Relaxed point defects in YBiO3 (R3c)

Each is one defect in a periodic cell, named by the atoms that it adds and removes. Nearby atoms may have rearranged, and its site needn't be the most stable one. Unless it was free, the lattice is the bulk crystal's, which may come from another functional.

One interstitial O atom (Bi12O37Y12, charge +1, atomic moments summing to 0.9 μB), loosely relaxed in r2SCAN:
61
Lattice="6.0545 -6.9911 -5.0082 -3.0273 8.7389 -5.0082 6.0545 6.9911 5.0082" pbc="T T T"
O 2.313 3.208 -8.307
O 5.183 4.612 -7.875
Y 2.95 5.162 -7.401
Bi 2.943 1.713 -6.779
O 4.46 -0.266 -5.853
O 6.671 1.534 -5.84
O 7.418 5.048 -5.813
O 1.3 5.094 -5.814
O 3.72 6.653 -5.77
O 3.791 3.755 -5.66
Y 5.965 3.518 -5.068
Y 3.083 8.637 -5.048
Y 9.071 8.729 -5.008
Bi 6.1 -0.018 -4.335
Bi 9.031 5.251 -4.331
Bi 2.966 5.205 -4.202
O 7.902 -2.793 -3.417
O 2.357 -0.227 -3.441
O 8.505 -0.192 -3.409
O 1.643 3.238 -3.351
O 7.661 3.29 -3.392
O 8.078 7.374 -3.396
O 1.997 7.459 -3.365
O -1.284 8.576 -3.427
O 4.652 8.563 -3.353
O 2.271 10.251 -3.414
O 4.619 -2.05 -3.338
O 5.082 2.15 -3.348
O -0.592 4.995 -3.319
O 5.34 4.999 -3.347
Y 3.047 1.71 -2.583
Y 9.098 1.791 -2.576
Y 6.033 6.973 -2.556
Y 0.002 6.973 -2.509
Bi 2.995 -1.797 -1.844
Bi 9.193 -1.561 -1.775
Bi 6.082 3.446 -1.843
Bi 0.033 3.492 -1.82
Bi 3.002 8.721 -1.809
O 4.115 0.293 -0.997
O 10.095 0.391 -0.93
O 1.447 1.412 -0.894
O 7.445 1.485 -0.897
O 9.709 3.252 -0.889
O 1.091 5.697 -0.879
O 7.078 5.705 -0.899
O 4.429 6.84 -0.904
O 6.78 8.541 -0.878
O 4.013 10.909 -0.89
O 3.583 13.759 -0.879
O 3.631 3.183 -0.781
Y 3.126 5.27 -0.079
Y 9.097 5.221 -0.046
Y 6.015 10.495 -0.012
Bi 3.105 1.485 0.587
Bi 9.024 1.793 0.671
Bi 6.145 7.003 0.669
O 8.015 3.866 1.583
O 5.079 9.172 1.643
O 4.638 5.026 1.653
Y 6 3.471 2.484

One Bi vacancy (Bi11O36Y12, charge -3), loosely relaxed in r2SCAN:
59
Lattice="6.0545 -6.9911 -5.0082 -3.0273 8.7389 -5.0082 6.0545 6.9911 5.0082" pbc="T T T"
Y 3.019 1.74 -9.826
O 2.268 3.545 -8.707
Y 3.009 5.168 -7.49
O 7.45 4.933 -5.896
O 4.51 -0.333 -5.793
O 6.679 1.509 -5.836
O 4.07 4.072 -5.797
O 1.378 5.068 -5.836
O 3.657 6.823 -5.827
Y 3.012 -1.679 -4.985
Y 0.009 3.52 -5.015
Y 6.007 3.453 -5.022
Bi 6.076 -0.075 -4.317
Bi 3.064 5.31 -4.299
Bi 8.99 5.3 -4.349
O 7.92 7.178 -3.707
O -1.098 8.492 -3.717
O 5.04 2.191 -3.352
O 7.665 3.293 -3.378
O 8.022 -3.006 -3.315
O 4.675 -1.942 -3.299
O 2.39 -0.204 -3.328
O 8.546 -0.224 -3.347
O 1.61 3.273 -3.332
O -0.59 5.038 -3.321
O 5.415 5.049 -3.331
O 1.992 7.456 -3.326
O 4.659 8.442 -3.332
O 2.432 10.241 -3.346
Y 3.013 1.771 -2.545
Y 9.042 1.765 -2.522
Y -0.063 7.042 -2.495
Y 6.154 7.023 -2.489
Y 3.069 12.199 -2.525
Bi 9.11 -1.752 -1.817
Bi 3.006 -1.725 -1.78
Bi -0.01 3.507 -1.81
Bi 6.016 3.489 -1.819
Bi 3.075 8.714 -1.808
O 3.689 3.299 -0.955
O 4.087 0.468 -0.883
O 10.101 0.476 -0.902
O 1.404 1.515 -0.898
O 7.389 1.527 -0.943
O 9.637 3.333 -0.864
O 4.092 10.899 -0.932
O 3.644 13.759 -0.911
O 1.058 5.656 -0.833
O 7.055 5.712 -0.809
O 4.383 6.711 -0.829
O 6.521 8.518 -0.786
Y 6.094 0.034 0.006
Y 3.038 5.167 0.003
Bi 2.991 1.609 0.659
Bi 9.222 1.801 0.668
Bi 5.984 7.027 0.69
O 8.112 3.959 1.674
O 4.653 4.921 1.652
O 5.006 9.22 1.664

One Bi vacancy (Bi11O36Y12, charge -1), loosely relaxed in r2SCAN:
59
Lattice="6.0545 -6.9911 -5.0082 -3.0273 8.7389 -5.0082 6.0545 6.9911 5.0082" pbc="T T T"
Y 3.044 1.707 -9.809
O 2.256 3.457 -8.667
Y 3.005 5.144 -7.482
O 7.471 4.977 -5.905
O 3.614 6.837 -5.879
O 4.479 -0.266 -5.753
O 6.676 1.517 -5.836
O 4.111 4.096 -5.8
O 1.372 5.039 -5.779
Y 3.019 -1.692 -5.009
Y 6.027 3.491 -5.012
Y 0.007 3.476 -4.945
Bi 6.076 -0.076 -4.316
Bi 3.077 5.362 -4.313
O -1.058 8.586 -3.731
O 8.036 3.576 -3.495
O -1.134 5.17 -3.464
O 8.185 6.896 -3.548
O 7.972 -2.978 -3.387
O 8.597 -0.18 -3.383
O 1.915 7.428 -3.361
O 4.634 8.357 -3.379
O 2.391 10.215 -3.371
O 4.656 -1.976 -3.306
O 2.38 -0.192 -3.332
O 5.15 2.213 -3.336
O 1.558 3.386 -3.254
O 5.479 5.034 -3.302
Y 3.046 1.794 -2.614
Y 9.075 1.799 -2.484
Y -0.171 7.035 -2.486
Y 6.182 7.006 -2.473
Bi 9.071 -1.741 -1.869
Bi 3.037 -1.732 -1.794
Bi 3.014 8.591 -1.847
Bi 5.895 3.559 -1.715
Bi 0.048 3.305 -1.612
O 3.752 3.379 -1.051
O 7.396 1.552 -0.979
O 4.066 0.544 -0.925
O 1.347 1.579 -0.928
O 1.013 5.67 -0.893
O 4.396 6.695 -0.89
O 4.041 10.908 -0.855
O 3.628 13.717 -0.886
O 10.102 0.417 -0.833
O 9.696 3.281 -0.795
O 7.016 5.694 -0.765
O 6.514 8.509 -0.769
Y 6.097 0.054 -0.058
Y 2.998 5.213 -0.044
Bi 3.016 12.189 0.564
Bi 3.077 1.633 0.689
Bi 9.196 1.779 0.706
Bi 5.976 6.986 0.715
O 4.635 4.891 1.6
O 8.102 3.964 1.693
O 5.086 9.206 1.777
Y 6.076 3.449 2.432

One Bi vacancy (Bi11O36Y12, charge -2, atomic moments summing to 0.9 μB), loosely relaxed in r2SCAN:
59
Lattice="6.0545 -6.9911 -5.0082 -3.0273 8.7389 -5.0082 6.0545 6.9911 5.0082" pbc="T T T"
Y 3.039 1.738 -9.821
O 2.255 3.502 -8.686
Y 2.998 5.155 -7.491
O 7.462 4.953 -5.896
O 3.635 6.836 -5.853
O 4.496 -0.31 -5.782
O 6.686 1.508 -5.846
O 4.094 4.09 -5.806
O 1.372 5.058 -5.816
Y 3.013 -1.681 -4.984
Y 0.022 3.502 -4.982
Y 6.018 3.464 -5.029
Bi 6.076 -0.082 -4.323
Bi 3.08 5.337 -4.317
O -1.072 8.538 -3.731
O 8.055 7.077 -3.619
O 8.56 -0.215 -3.362
O 5.092 2.206 -3.352
O 7.795 3.399 -3.416
O -0.825 5.058 -3.355
O 4.65 8.409 -3.353
O 2.407 10.233 -3.351
O 7.997 -3.004 -3.349
O 4.672 -1.954 -3.312
O 2.383 -0.187 -3.327
O 1.583 3.34 -3.302
O 5.445 5.055 -3.332
O 1.96 7.439 -3.341
Y 3.027 1.797 -2.568
Y 9.056 1.759 -2.5
Y -0.112 7.044 -2.495
Y 6.168 7.021 -2.482
Bi 9.084 -1.766 -1.842
Bi 3.019 -1.722 -1.789
Bi 5.993 3.53 -1.796
Bi 3.037 8.644 -1.83
Bi -0.013 3.432 -1.743
O 7.392 1.538 -0.954
O 3.739 3.335 -0.998
O 10.097 0.441 -0.865
O 4.076 0.507 -0.904
O 1.366 1.583 -0.919
O 1.043 5.658 -0.865
O 4.382 6.705 -0.861
O 4.055 10.909 -0.855
O 3.662 13.734 -0.885
O 9.658 3.314 -0.837
O 7.042 5.701 -0.8
O 6.513 8.514 -0.777
Y 6.092 0.048 -0.017
Y 3.025 5.18 -0.017
Bi 2.992 12.224 0.637
Bi 3.02 1.631 0.661
Bi 9.203 1.793 0.681
Bi 5.983 7.001 0.695
O 4.645 4.903 1.638
O 8.105 3.957 1.692
O 5.04 9.188 1.708
Y 6.081 3.457 2.474

One Bi vacancy (Bi11O36Y12, charge +1), loosely relaxed in r2SCAN:
59
Lattice="6.0545 -6.9911 -5.0082 -3.0273 8.7389 -5.0082 6.0545 6.9911 5.0082" pbc="T T T"
Y 3.016 1.646 -9.787
O 1.923 3.354 -8.495
Y 2.951 5.09 -7.421
O 6.781 1.555 -5.864
O 7.485 4.953 -5.89
O 4.094 4.082 -5.776
O 3.622 6.831 -5.797
O 4.507 -0.282 -5.723
O 1.379 5.074 -5.711
Y 3.057 -1.732 -4.975
Y 0.026 3.445 -4.972
Y 6.012 3.51 -4.982
Y 3.076 8.773 -4.967
Bi 6.092 -0.156 -4.263
Bi 3.074 5.313 -4.249
O -1.098 8.607 -3.667
O 8.024 3.55 -3.468
O -1.115 5.153 -3.453
O 8.217 6.871 -3.523
O 5.066 8.8 -3.482
O 7.925 -3.048 -3.387
O 8.591 -0.221 -3.376
O 2.367 -0.333 -3.268
O 5.163 2.191 -3.328
O 1.579 3.325 -3.272
O 5.49 5.078 -3.285
O 2.022 7.443 -3.315
O 2.349 10.175 -3.282
O 4.69 -1.951 -3.244
Y 3.055 1.748 -2.635
Y 3.081 12.151 -2.555
Y 9.105 1.776 -2.527
Y -0.18 7.003 -2.473
Y 6.249 7.07 -2.431
Bi 9.059 -1.827 -1.886
Bi 3.157 -1.654 -1.656
Bi 5.89 3.621 -1.719
Bi 2.813 8.675 -1.67
Bi 0.065 3.297 -1.65
O 3.736 3.319 -1.07
O 4.053 0.41 -0.912
O 1.318 1.557 -0.873
O 1.033 5.691 -0.883
O 4.419 6.692 -0.902
O 3.659 13.704 -0.887
O 10.098 0.422 -0.822
O 7.477 1.571 -0.843
O 9.749 3.235 -0.79
O 4.011 10.861 -0.809
O 7.05 5.651 -0.733
O 6.591 8.458 -0.7
Y 3.024 5.188 -0.061
Bi 9.102 1.727 0.617
Bi 3.023 12.162 0.587
Bi 3.025 1.657 0.703
Bi 5.959 6.95 0.73
O 8.235 3.466 1.593
O 4.622 4.798 1.586
O 5.089 9.183 1.762

One Bi vacancy (Bi11O36Y12, charge +3), loosely relaxed in r2SCAN:
59
Lattice="6.0545 -6.9911 -5.0082 -3.0273 8.7389 -5.0082 6.0545 6.9911 5.0082" pbc="T T T"
O 3.489 2.832 -8.257
Y 3.145 5.075 -7.411
O 1.355 4.937 -5.906
O 3.511 6.82 -5.901
O 7.495 5.034 -5.802
O 4.47 -0.234 -5.694
O 6.717 1.478 -5.698
O 4.093 4.105 -5.677
Y 6.035 3.486 -4.993
Y 2.947 8.734 -4.968
Bi 3.02 5.302 -4.256
Bi 6.034 -0.043 -4.21
O 8.228 6.92 -3.579
O 1.907 10.504 -3.604
O 4.667 -2.228 -3.411
O 2.33 -0.308 -3.415
O 7.987 3.571 -3.354
O -1.079 5.177 -3.383
O -1.266 9.203 -3.351
O 8.468 -0.252 -3.279
O 5.169 2.172 -3.3
O 1.596 3.35 -3.328
O 5.403 5.044 -3.258
O 1.876 7.54 -3.296
O 4.592 8.578 -3.31
Y 3.043 1.706 -2.746
Y 9.118 1.78 -2.465
Y 6.198 7.034 -2.488
Y 2.943 12.177 -2.519
Y -0.142 7.062 -2.328
Bi 3.137 -1.956 -1.858
Bi 9.199 -1.608 -1.683
Bi 0.06 3.389 -1.697
Bi 5.937 3.614 -1.73
Bi 3.059 8.472 -1.671
O 1.342 1.566 -0.971
O 3.668 3.358 -1.006
O 4.28 6.757 -0.954
O 10.172 0.227 -0.88
O 3.926 0.492 -0.924
O 1.012 5.711 -0.866
O 3.789 13.644 -0.853
O 9.765 3.163 -0.782
O 6.981 5.638 -0.821
O 6.544 8.443 -0.776
O 3.988 10.851 -0.81
O 7.508 1.518 -0.701
Y 9.11 5.247 -0.091
Y 2.983 5.289 0.033
Y 6.063 10.398 0.016
Y 3.073 15.543 -0.047
Bi 3.047 1.899 0.458
Bi 3.052 12.147 0.65
Bi 8.975 1.84 0.792
Bi 6.137 6.964 0.759
O 2.072 3.539 1.413
O 8.042 3.734 1.607
O 4.624 5.012 1.724
O 5.093 9.168 1.769

One Bi vacancy (Bi11O36Y12, atomic moments summing to 0.9 μB), loosely relaxed in r2SCAN:
59
Lattice="6.0545 -6.9911 -5.0082 -3.0273 8.7389 -5.0082 6.0545 6.9911 5.0082" pbc="T T T"
Y 3.041 1.662 -9.782
O 2.118 3.379 -8.56
Y 2.993 5.113 -7.446
O 7.483 4.95 -5.885
O 6.751 1.501 -5.829
O 4.121 4.071 -5.784
O 3.638 6.812 -5.825
O 4.509 -0.284 -5.746
O 1.381 5.037 -5.746
Y 3.046 -1.713 -5.002
Y 6.04 3.466 -4.998
Y 0.028 3.452 -4.932
Bi 6.103 -0.116 -4.297
Bi 3.094 5.306 -4.272
O -1.062 8.583 -3.686
O 8.039 3.552 -3.472
O -1.114 5.158 -3.462
O 8.205 6.866 -3.524
O 7.951 -3.004 -3.377
O 8.59 -0.197 -3.353
O 4.779 8.55 -3.362
O 4.672 -1.991 -3.281
O 2.363 -0.275 -3.307
O 5.16 2.191 -3.321
O 5.479 5.046 -3.285
O 2.01 7.42 -3.327
O 2.355 10.195 -3.334
O 1.576 3.336 -3.242
Y 3.054 1.741 -2.602
Y 9.098 1.786 -2.479
Y -0.139 7.011 -2.475
Y 6.226 7.021 -2.438
Bi 9.057 -1.783 -1.856
Bi 3.068 -1.778 -1.756
Bi 2.996 8.625 -1.763
Bi 5.882 3.582 -1.712
Bi 0.07 3.29 -1.606
O 3.749 3.355 -1.053
O 4.054 0.485 -0.902
O 1.326 1.556 -0.891
O 1.031 5.654 -0.884
O 4.396 6.705 -0.894
O 3.634 13.7 -0.88
O 10.089 0.395 -0.793
O 7.456 1.547 -0.845
O 9.714 3.247 -0.771
O 4.044 10.878 -0.834
O 7.024 5.662 -0.743
O 6.556 8.478 -0.724
Y 6.075 0.018 -0.002
Y 3.014 5.198 -0.035
Bi 3.029 12.163 0.583
Bi 3.072 1.625 0.715
Bi 9.128 1.739 0.694
Bi 5.982 6.963 0.738
O 4.631 4.856 1.602
O 8.165 3.787 1.692
O 5.09 9.181 1.792
Y 6.067 3.424 2.45

One Bi vacancy (Bi11O36Y12, charge +2, atomic moments summing to 0.9 μB), loosely relaxed in r2SCAN:
59
Lattice="6.0545 -6.9911 -5.0082 -3.0273 8.7389 -5.0082 6.0545 6.9911 5.0082" pbc="T T T"
Y 3.021 1.643 -9.805
O 1.955 3.37 -8.505
Y 2.949 5.105 -7.417
O 6.807 1.542 -5.894
O 7.457 4.931 -5.907
O 3.658 6.798 -5.763
O 4.518 -0.282 -5.707
O 4.025 4.048 -5.719
O 1.386 5.127 -5.669
Y 3.044 -1.719 -4.978
Y 0.011 3.47 -4.964
Y 5.997 3.466 -5.01
Bi 6.097 -0.17 -4.242
Bi 3.066 5.32 -4.239
O -1.079 8.567 -3.692
O 7.961 3.568 -3.47
O -1.149 5.162 -3.463
O 8.166 6.896 -3.543
O 5.077 8.81 -3.498
O 7.938 -3.059 -3.358
O 8.614 -0.215 -3.383
O 2.369 -0.304 -3.275
O 5.171 2.194 -3.33
O 1.647 3.458 -3.27
O 5.332 5.11 -3.3
O 2.114 7.296 -3.325
O 2.333 10.093 -3.298
O 4.689 -1.936 -3.224
Y 3.066 1.774 -2.642
Y 3.073 12.108 -2.567
Y 9.123 1.79 -2.539
Y -0.199 6.973 -2.451
Y 6.234 7.103 -2.413
Bi 9.102 -1.816 -1.875
Bi 5.894 3.61 -1.728
Bi 3.138 -1.595 -1.642
Bi 0.067 3.312 -1.608
Bi 2.855 8.649 -1.646
O 3.76 3.303 -1.049
O 4.078 0.401 -0.924
O 1.33 1.565 -0.892
O 7.484 1.59 -0.869
O 1.019 5.663 -0.856
O 4.407 6.712 -0.887
O 3.62 13.683 -0.909
O 10.113 0.446 -0.844
O 9.779 3.252 -0.807
O 7.039 5.663 -0.752
O 3.967 10.818 -0.798
O 6.567 8.476 -0.681
Y 3.028 5.183 -0.055
Y 6.15 0.035 0.023
Bi 9.122 1.74 0.609
Bi 2.989 12.176 0.583
Bi 3.03 1.638 0.699
Bi 5.968 6.945 0.739
O 8.213 3.448 1.561
O 4.633 4.779 1.578
O 5.141 9.205 1.768

One Y vacancy (Bi12O36Y11, charge -3), loosely relaxed in r2SCAN:
59
Lattice="6.0545 -6.9911 -5.0082 -3.0273 8.7389 -5.0082 6.0545 6.9911 5.0082" pbc="T T T"
O 2.237 3.401 -8.361
Bi 3.041 1.753 -7.171
O 4.456 -0.267 -5.873
O 4.069 4.01 -5.886
O 7.479 5.049 -5.854
O 1.357 5.077 -5.852
O 3.639 6.832 -5.865
O 6.708 1.543 -5.849
Y 3.054 -1.762 -4.996
Y 6.07 3.52 -5.018
Bi 6.064 -0.022 -4.345
Bi 3.047 5.284 -4.335
O 8.022 -3.062 -3.419
O 4.703 -1.929 -3.411
O 2.382 -0.189 -3.365
O 8.471 -0.226 -3.375
O 5.048 2.195 -3.372
O 1.626 3.292 -3.372
O 7.678 3.28 -3.372
O -0.635 5.059 -3.411
O 5.398 5.06 -3.402
O 2.019 7.388 -3.399
O 4.671 8.464 -3.353
O -1.225 8.57 -3.369
O 8.053 7.237 -3.328
O 2.398 10.218 -3.3
Y 6.042 -3.43 -2.513
Y 3.03 1.779 -2.527
Y 9.035 1.757 -2.515
Y 6.041 6.946 -2.461
Y 0.045 6.97 -2.521
Y 3.058 12.189 -2.51
Bi 2.919 -1.728 -1.762
Bi 9.144 -1.678 -1.779
Bi 0.024 3.414 -1.787
Bi 6.04 3.446 -1.787
Bi 3.075 8.753 -1.781
O 9.818 0.343 -0.92
O 7.267 1.592 -0.933
O 1.405 1.773 -0.946
O 3.764 3.324 -0.915
O 1.064 5.692 -0.865
O 4.049 10.745 -0.93
O 3.869 13.568 -0.916
O 3.983 0.466 -0.843
O 9.708 3.23 -0.827
O 7.069 5.671 -0.781
O 4.438 6.729 -0.809
O 6.65 8.511 -0.813
Y 6.004 0.041 0.011
Y 3.053 5.198 0.008
Y 6.05 10.5 -0.011
Bi 9.213 1.634 0.666
Bi 2.824 1.706 0.65
Bi 6.086 6.997 0.733
Bi 3.068 12.383 0.679
O 8.101 3.954 1.662
O 4.688 5.003 1.681
O 5.033 9.176 1.679

One Y vacancy (Bi12O36Y11, charge -1), loosely relaxed in r2SCAN:
59
Lattice="6.0545 -6.9911 -5.0082 -3.0273 8.7389 -5.0082 6.0545 6.9911 5.0082" pbc="T T T"
O 2.266 3.386 -8.409
Bi 3.05 1.73 -7.166
O 4.419 -0.295 -5.931
O 6.656 1.505 -5.895
O 4.086 4.017 -5.941
O 1.372 5.01 -5.885
O 7.5 5.03 -5.858
O 3.612 6.861 -5.907
Y 6.056 3.498 -5.098
Bi 6.026 -0.058 -4.371
Bi 2.984 5.308 -4.385
O 4.696 -1.963 -3.475
O 1.994 7.37 -3.486
O 8.082 -3.042 -3.38
O 8.44 -0.22 -3.37
O 5.081 2.213 -3.396
O 1.636 3.275 -3.354
O 7.659 3.314 -3.355
O -0.606 4.982 -3.419
O 5.424 5.021 -3.379
O -1.221 8.54 -3.432
O 2.396 -0.179 -3.342
O 8.045 7.212 -3.291
O 4.646 8.468 -3.311
O 2.379 10.207 -3.288
Y 6.066 -3.417 -2.551
Y 0.059 6.928 -2.558
Y 3.086 1.782 -2.498
Y 9.004 1.764 -2.477
Y 6.014 6.96 -2.43
Bi 6.062 3.537 -1.92
Bi 2.928 -1.739 -1.766
Bi 9.065 -1.711 -1.76
Bi 0.083 3.501 -1.758
Bi 3.071 8.786 -1.751
O 7.013 1.915 -0.973
O 4.175 3.477 -1.003
O 4.084 10.708 -0.968
O 6.953 5.236 -0.945
O 1.051 5.601 -0.891
O 3.869 13.568 -0.927
O 9.45 0.389 -0.807
O 3.977 0.494 -0.786
O 1.648 2.092 -0.823
O 9.722 3.206 -0.791
O 6.74 8.399 -0.786
O 4.447 6.776 -0.741
Y 6.038 0.078 0.012
Y 3.08 5.187 0.029
Y 9.058 5.21 -0.008
Y 6.071 10.44 -0.022
Bi 3.043 12.417 0.68
Bi 2.91 1.581 0.823
Bi 9.276 1.748 0.828
Bi 5.955 7.064 0.87
O 5.035 9.007 1.648
O 8.106 3.971 1.673
O 4.677 5.069 1.72
Y 6.076 3.464 2.461

One Y vacancy (Bi12O36Y11, charge -2, atomic moments summing to 0.9 μB), loosely relaxed in r2SCAN:
59
Lattice="6.0545 -6.9911 -5.0082 -3.0273 8.7389 -5.0082 6.0545 6.9911 5.0082" pbc="T T T"
O 2.23 3.394 -8.365
Bi 3.051 1.75 -7.157
O 4.441 -0.262 -5.888
O 4.071 4.014 -5.898
O 1.354 5.06 -5.865
O 3.634 6.837 -5.886
O 6.705 1.535 -5.849
O 7.484 5.043 -5.848
Y 3.043 -1.767 -5.005
Y 6.061 3.512 -5.044
Bi 3.007 5.285 -4.352
Bi 6.056 -0.032 -4.35
O 8.054 -3.064 -3.41
O 4.697 -1.943 -3.43
O 2.367 -0.194 -3.379
O 8.459 -0.222 -3.374
O 5.051 2.206 -3.379
O 1.64 3.29 -3.382
O -0.617 5.04 -3.417
O 5.407 5.03 -3.362
O 2.01 7.383 -3.427
O -1.211 8.59 -3.374
O 7.657 3.3 -3.34
O 8.069 7.219 -3.299
O 4.672 8.475 -3.35
O 2.384 10.216 -3.303
Y 6.054 -3.43 -2.533
Y 3.04 1.76 -2.535
Y 9.039 1.765 -2.505
Y 0.046 6.965 -2.531
Y 6.037 6.962 -2.461
Y 3.057 12.189 -2.517
Bi 2.926 -1.743 -1.767
Bi 9.117 -1.704 -1.78
Bi 0.027 3.446 -1.803
Bi 6.031 3.478 -1.82
Bi 3.074 8.759 -1.78
O 9.662 0.365 -0.877
O 7.173 1.721 -0.942
O 1.507 1.901 -0.91
O 3.918 3.369 -0.946
O 1.057 5.675 -0.873
O 4.06 10.728 -0.946
O 3.871 13.566 -0.917
O 3.989 0.468 -0.839
O 9.719 3.228 -0.819
O 6.995 5.527 -0.799
O 4.431 6.745 -0.808
O 6.689 8.456 -0.809
Y 6.012 0.041 0.011
Y 3.053 5.214 0.013
Y 6.055 10.462 -0.02
Bi 2.877 1.66 0.71
Bi 9.234 1.697 0.738
Bi 3.073 12.394 0.683
Bi 6.051 6.972 0.759
O 8.106 3.95 1.663
O 4.688 5.019 1.685
O 5.043 9.129 1.673

One Y vacancy (Bi12O36Y11, charge +1), relaxed in r2SCAN:
59
Lattice="6.0545 -6.9911 -5.0082 -3.0273 8.7389 -5.0082 6.0545 6.9911 5.0082" pbc="T T T"
O 2.215 3.404 -8.322
Bi 3.087 1.74 -7.095
O 4.438 -0.322 -5.961
O 6.649 1.558 -5.954
O 7.132 5.417 -5.95
O 4.011 6.932 -5.969
O 4.038 4.001 -5.89
O 1.427 5.125 -5.843
Y 6.043 3.549 -5.117
Bi 6.019 -0.014 -4.416
Bi 2.995 5.194 -4.278
O -0.745 5.09 -3.522
O 2.037 7.368 -3.54
O 4.74 -1.934 -3.448
O 2.409 -0.193 -3.383
O 8.445 -0.223 -3.414
O 5.085 2.218 -3.434
O 7.684 3.309 -3.416
O 1.67 3.403 -3.409
O 5.43 5.007 -3.363
O -1.221 8.568 -3.441
O 8.126 -3.008 -3.331
O 4.675 8.527 -3.31
O 2.36 10.229 -3.311
O 8.11 7.224 -3.214
Y 0.084 6.972 -2.595
Y 6.062 -3.423 -2.509
Y 3.1 1.788 -2.532
Y 9.027 1.774 -2.53
Y 6.032 6.969 -2.453
Bi 9.043 -1.697 -1.864
Bi 6.103 3.525 -1.936
Bi 2.956 -1.695 -1.78
Bi 0.103 3.545 -1.753
Bi 3.067 8.786 -1.777
O 7.067 1.869 -1.026
O 4.21 3.463 -1.016
O 7.01 5.202 -0.954
O 1.079 5.607 -0.951
O 3.969 10.772 -0.98
O 3.869 13.595 -0.991
O 9.471 0.147 -0.888
O 1.67 2.215 -0.854
O 3.981 0.479 -0.826
O 9.792 3.105 -0.82
O 4.471 6.782 -0.769
O 6.723 8.473 -0.808
Y 6.023 10.522 -0.07
Y 6.086 0.072 0.001
Y 3.112 5.191 -0.048
Y 9.103 5.165 -0.013
Bi 3.121 12.524 0.683
Bi 2.942 1.572 0.793
Bi 9.285 1.7 0.811
Bi 5.977 7.153 0.837
O 5.056 9.07 1.592
O 8.205 3.831 1.663
O 4.641 5.119 1.73
Y 6.113 3.499 2.408

One Y vacancy (Bi12O36Y11, charge +3), loosely relaxed in r2SCAN:
59
Lattice="6.0545 -6.9911 -5.0082 -3.0273 8.7389 -5.0082 6.0545 6.9911 5.0082" pbc="T T T"
O 2.3 3.566 -8.283
Bi 3.13 2.023 -7.055
O 4.007 3.865 -5.889
O 6.873 1.369 -5.76
O 3.774 6.762 -5.767
O 4.504 -0.191 -5.72
O 1.364 5.229 -5.717
Y 6.089 3.408 -5.134
Y 3.024 -1.682 -5.041
Y 0.068 3.499 -4.988
O 8.526 7.598 -5.018
Bi 6.17 -0.06 -4.258
Bi 9.009 5.002 -4.251
Bi 3.05 5.266 -4.248
O 7.995 7.657 -3.662
O 2.005 10.242 -3.579
O 7.914 3.274 -3.54
O 5.583 4.995 -3.452
O 8.609 -0.304 -3.379
O 2.224 -0.157 -3.382
O 5.253 2.152 -3.43
O 1.684 3.2 -3.368
O 8.187 -3.169 -3.31
O 2.066 7.336 -3.296
O 4.602 8.625 -3.346
O 4.537 -1.893 -3.214
O -0.689 4.891 -3.163
O -1.065 8.708 -3.151
Y 3.252 1.768 -2.74
Y 2.987 11.975 -2.673
Y 6.006 7.042 -2.579
Y 6.101 -3.335 -2.451
Y 9.092 1.692 -2.539
Y 0.012 6.905 -2.409
Bi 9.216 -1.864 -1.85
Bi 2.998 -1.75 -1.768
Bi -0.042 3.42 -1.771
Bi 6.058 3.579 -1.834
Bi 3.07 8.445 -1.718
O 3.796 3.241 -1.072
O 4.246 6.691 -1.112
O 3.948 0.29 -1.013
O 7.078 5.727 -0.974
O 7.552 1.494 -0.859
O 9.825 3.32 -0.856
O 6.595 8.512 -0.898
O 1.497 11.905 -0.93
O 10.122 0.422 -0.845
O 1.001 5.501 -0.78
O 4.18 11.256 -0.833
O 11.513 0.137 -0.627
Y 6.116 -0.005 -0.033
Y 3.072 5.109 -0.031
Bi 3.032 1.59 0.646
Bi 6.171 7.026 0.702
Bi 9.166 1.905 0.789
O 8.034 3.883 1.563
O 4.785 4.902 1.635
O 5.066 9.124 1.645

One Y vacancy (Bi12O36Y11, atomic moments summing to 0.9 μB), loosely relaxed in r2SCAN:
59
Lattice="6.0545 -6.9911 -5.0082 -3.0273 8.7389 -5.0082 6.0545 6.9911 5.0082" pbc="T T T"
O 2.285 3.399 -8.435
Bi 3.054 1.75 -7.178
O 4.445 -0.23 -5.916
O 4.088 4.009 -5.936
O 1.358 5.015 -5.897
O 7.498 5.043 -5.853
O 3.608 6.853 -5.896
Y 6.084 3.495 -5.104
Bi 3.021 5.261 -4.394
Bi 6.056 -0.097 -4.33
Bi 9.067 5.402 -4.284
O 4.709 -1.917 -3.482
O 8.077 -3.034 -3.377
O 2.331 -0.175 -3.367
O 8.421 -0.223 -3.358
O 5.091 2.218 -3.418
O 1.636 3.261 -3.378
O -0.621 4.966 -3.411
O 5.417 5.039 -3.406
O 2.045 7.409 -3.381
O -1.186 8.543 -3.393
O 7.655 3.339 -3.346
O 8.054 7.211 -3.302
O 4.639 8.488 -3.315
O 2.38 10.195 -3.284
Y 6.065 -3.412 -2.559
Y 3.089 1.774 -2.522
Y 8.995 1.772 -2.47
Y 0.052 6.888 -2.536
Y 6.015 6.98 -2.45
Bi 6.04 3.556 -1.931
Bi 2.938 -1.751 -1.771
Bi 9.056 -1.716 -1.752
Bi 3.043 8.718 -1.791
Bi 0.083 3.457 -1.747
O 7.002 1.956 -0.97
O 4.152 3.495 -1.032
O 6.905 5.28 -0.949
O 1.035 5.588 -0.865
O 0.805 8.505 -0.885
O 4.012 10.579 -0.944
O 3.933 13.444 -0.899
O 9.366 0.396 -0.786
O 4.001 0.484 -0.794
O 1.649 2.048 -0.849
O 9.725 3.227 -0.79
O 4.329 6.885 -0.788
O 6.727 8.403 -0.797
Y 6.076 0.098 -0.016
Y 3.069 5.192 0.029
Y 9.051 5.241 -0.023
Y 6.069 10.44 -0.011
Bi 2.916 1.573 0.805
Bi 9.28 1.782 0.837
Bi 5.971 7.082 0.858
O 8.11 3.976 1.658
O 4.679 5.071 1.71
O 5.057 8.991 1.689
Y 6.063 3.46 2.462
